Relaxed crystal structures

HoO(OH) (P21/m), relaxed in r2SCAN+rVV10:
{"group": "P2_1/m", "cell": {"a": 4.267, "b": 3.591, "c": 5.901, "beta": 109.09}, "sites": [["Ho", "2e", 0.1672, 0.25, 0.3108], ["O", "2e", 0.7336, 0.25, 0.4485], ["O", "2e", 0.7478, 0.25, 0.9389], ["H", "2e", 0.5154, 0.25, 0.9216]]}

HoO(OH) (Pmn21), relaxed in r2SCAN+rVV10:
{"group": "Pmn2_1", "cell": {"a": 3.46, "b": 5.436, "c": 4.778}, "sites": [["Ho", "2a", 0, 0.2715, 0], ["O", "2a", 0, 0.609, 0.2537], ["O", "2a", 0, 0.8839, 0.7898], ["H", "2a", 0, 0.7819, 0.9648]]}

HoO(OH) (Pmn21), relaxed in r2SCAN:
{"group": "Pmn2_1", "cell": {"a": 3.469, "b": 5.454, "c": 4.798}, "sites": [["Ho", "2a", 0, 0.2726, 0], ["O", "2a", 0, 0.6079, 0.2555], ["O", "2a", 0, 0.8845, 0.7894], ["H", "2a", 0, 0.7833, 0.9631]]}

HoO(OH) (Pmn21), relaxed in r2SCAN+rVV10:
{"group": "Pmn2_1", "cell": {"a": 3.583, "b": 5.523, "c": 4.239}, "sites": [["Ho", "2a", 0, 0.3012, 0], ["O", "2a", 0, 0.4503, 0.4989], ["O", "2a", 0, 0.9333, 0.2696], ["H", "2a", 0, 0.834, 0.0812]]}

HoO(OH) (P63mc), relaxed in r2SCAN+rVV10:
{"group": "P6_3mc", "cell": {"a": 3.759, "c": 6.793}, "sites": [["Ho", "2b", "1/3", "2/3", 0], ["O", "2b", "1/3", "2/3", 0.3365], ["O", "2a", 0, 0, 0.0907], ["H", "2a", 0, 0, 0.2323]]}

HoOF (P63mc), relaxed in r2SCAN+rVV10:
{"group": "P6_3mc", "cell": {"a": 3.738, "c": 6.178}, "sites": [["Ho", "2b", "1/3", "2/3", 0], ["O", "2b", "1/3", "2/3", 0.3631], ["F", "2a", 0, 0, 0.1163]]}

Ho(OH)3 (Imm2), relaxed in r2SCAN+rVV10:
{"group": "Imm2", "cell": {"a": 3.257, "b": 7.57, "c": 5.177}, "sites": [["Ho", "2a", 0, 0, 0], ["O", "4d", 0, 0.3284, 0.688], ["O", "2b", 0, 0.5, 0.203], ["H", "4d", 0, 0.2199, 0.5894], ["H", "2b", 0, 0.5, 1.0174]]}

HoO(OH) (R3m), relaxed in r2SCAN+rVV10:
{"group": "R3m", "cell": {"a": 3.478, "c": 14.216}, "sites": [["Ho", "3a", 0, 0, 0], ["O", "3a", 0, 0, 0.4178], ["O", "3a", 0, 0, 0.6031], ["H", "3a", 0, 0, 0.4884]]}

Ho(OH)3 (R3), relaxed in r2SCAN+rVV10:
{"group": "R3", "cell": {"a": 6.156, "c": 7.968}, "sites": [["Ho", "3a", 0, 0, 0], ["O", "9b", 0.3134, 0.2159, 0.1931], ["H", "9b", 0.4004, 0.2925, 0.6037]]}
